Relaxed surfaces of NbOsBe2 (Fm-3m)

Miller indices refer to the conventional cell with roughly a = 5.7 Å. A slab's termination, or an adsorbate's site, needn't be the most stable one. Unless it was free, the lattice is the bulk crystal's, which may come from another functional.

A (111) slab (20 Be, 10 Nb and 10 Os atoms), relaxed in r2SCAN with the first 18 atoms held:
40
Lattice="4.0663 0 0 0 7.0431 0 0 0 31.3807" pbc="T T F"
Os 0 0 12.37
Os 2.033 3.522 12.37
Be 0 2.348 13.2
Be 2.033 5.869 13.2
Nb 2.033 1.174 14.03
Nb 0 4.695 14.03
Be 0 0 14.86
Be 2.033 3.522 14.86
Os 0 2.348 15.69
Os 2.033 5.869 15.69
Be 2.033 1.174 16.52
Be 0 4.695 16.52
Nb 0 0 17.35
Nb 2.033 3.522 17.35
Be 0 2.348 18.18
Be 2.033 5.869 18.18
Os 2.033 1.174 19.01
Os 0 4.695 19.01
Be 2.033 4.938 7.773
Nb 0 6.789 7.77
Be 0 2.247 8.24
Os 2.033 0.777 8.905
Be 2.033 3.053 8.942
Os 0 4.485 8.914
Be 0 0.09 10.154
Nb 2.033 5.418 10.246
Nb 0 2.614 10.82
Be 2.033 0.889 11.367
Be 0 4.908 11.591
Be 0 6.831 19.79
Be 2.033 3.806 20.013
Nb 0 2.082 20.561
Nb 2.033 6.32 21.135
Be 0 4.605 21.226
Be 2.033 1.643 22.439
Os 0 0.21 22.467
Os 2.033 3.919 22.475
Be 0 2.449 23.141
Nb 0 4.95 23.61
Be 2.033 6.8 23.607

A (111) slab (10 Be, 5 Nb and 5 Os atoms), relaxed in r2SCAN with the first 8 atoms held:
20
Lattice="4.0663 0 0 -2.0332 3.5215 0 0 0 30.5507" pbc="T T F"
Be 0 0 12.37
Nb 0 2.348 13.2
Be 2.033 1.174 14.03
Os 0 0 14.86
Be 0 2.348 15.69
Nb 2.033 1.174 16.52
Be 0 0 17.35
Os 0 2.348 18.18
Be 0 0 7.423
Be 2.033 1.174 8.145
Os 0 2.348 8.415
Nb 0 0 9.814
Be 0 2.348 10.78
Os 2.033 1.174 11.54
Be 2.033 1.174 19.099
Nb 0 0 19.675
Be 0 2.348 20.609
Os 2.033 1.174 21.766
Be 0 0 22.117
Nb 0 2.348 22.963

A (100) slab (20 Be, 10 Nb and 10 Os atoms), relaxed in r2SCAN with the first 20 atoms held:
40
Lattice="5.7507 0 0 0 5.7507 0 0 0 29.1566" pbc="T T F"
Os 0 0 11.703
Nb 2.875 0 11.703
Nb 0 2.875 11.703
Os 2.875 2.875 11.703
Be 1.438 1.438 13.141
Be 4.313 1.438 13.141
Be 1.438 4.313 13.141
Be 4.313 4.313 13.141
Nb 0 0 14.578
Os 2.875 0 14.578
Os 0 2.875 14.578
Nb 2.875 2.875 14.578
Be 1.438 1.438 16.016
Be 4.313 1.438 16.016
Be 1.438 4.313 16.016
Be 4.313 4.313 16.016
Os 0 0 17.454
Nb 2.875 0 17.454
Nb 0 2.875 17.454
Os 2.875 2.875 17.454
Be 1.438 1.438 7.797
Be 1.438 4.313 7.797
Nb 5.359 0 8.766
Nb 3.267 2.875 8.766
Os 2.872 0 8.899
Os 0.003 2.875 8.899
Be 1.438 1.438 10.165
Be 1.438 4.313 10.165
Be 4.313 1.438 10.393
Be 4.313 4.313 10.393
Be 4.313 1.438 18.764
Be 4.313 4.313 18.764
Be 1.438 1.438 18.992
Be 1.438 4.313 18.992
Os 2.872 0 20.258
Os 0.003 2.875 20.258
Nb 5.359 0 20.39
Nb 3.267 2.875 20.39
Be 1.438 1.438 21.36
Be 1.438 4.313 21.36

A (211) slab (18 Be, 9 Nb and 9 Os atoms), relaxed in r2SCAN with the first 12 atoms held:
36
Lattice="4.0663 0 0 0 9.9604 0 0 0 24.1708" pbc="T T F"
Nb 0 0 10.912
Be 0 2.49 10.912
Os 0 4.98 10.912
Be 0 7.47 10.912
Os 2.033 1.66 12.085
Be 2.033 4.15 12.085
Nb 2.033 6.64 12.085
Be 2.033 9.13 12.085
Be 0 0.83 13.259
Nb 0 3.32 13.259
Be 0 5.81 13.259
Os 0 8.3 13.259
Be 2.033 2.546 7.383
Os 2.033 4.963 7.476
Be 0 3.536 7.618
Nb 2.033 0.067 7.764
Be 2.033 7.364 7.754
Os 0 1.442 8.499
Nb 0 6.04 8.503
Be 0 8.684 8.613
Nb 2.033 3.703 9.625
Be 2.033 6.109 9.801
Os 2.033 8.379 9.813
Be 2.033 1.158 9.875
Be 2.033 2.163 14.296
Os 2.033 4.901 14.358
Be 2.033 7.172 14.37
Nb 2.033 9.578 14.545
Be 0 4.597 15.558
Os 0 1.878 15.672
Nb 0 7.241 15.667
Nb 2.033 3.254 16.407
Be 2.033 5.916 16.416
Be 0 9.745 16.553
Os 2.033 8.317 16.695
Be 2.033 0.775 16.788

A (110) slab (14 Be, 7 Nb and 7 Os atoms), relaxed in r2SCAN with the first 12 atoms held:
28
Lattice="4.0663 0 0 0 5.7507 0 0 0 26.979" pbc="T T F"
Nb 0 0 11.456
Be 2.033 1.438 11.456
Os 0 2.875 11.456
Be 2.033 4.313 11.456
Os 2.033 0 13.489
Be 0 1.438 13.489
Nb 2.033 2.875 13.489
Be 0 4.313 13.489
Nb 0 0 15.523
Be 2.033 1.438 15.523
Os 0 2.875 15.523
Be 2.033 4.313 15.523
Be 2.033 1.632 7.078
Be 2.033 4.118 7.078
Os 0 2.875 7.481
Nb 0 0 7.596
Nb 2.033 2.875 9.248
Os 2.033 0 9.308
Be 0 1.509 9.53
Be 0 4.241 9.53
Be 0 1.509 17.449
Be 0 4.241 17.449
Os 2.033 0 17.671
Nb 2.033 2.875 17.731
Nb 0 0 19.383
Os 0 2.875 19.498
Be 2.033 1.632 19.9
Be 2.033 4.118 19.9
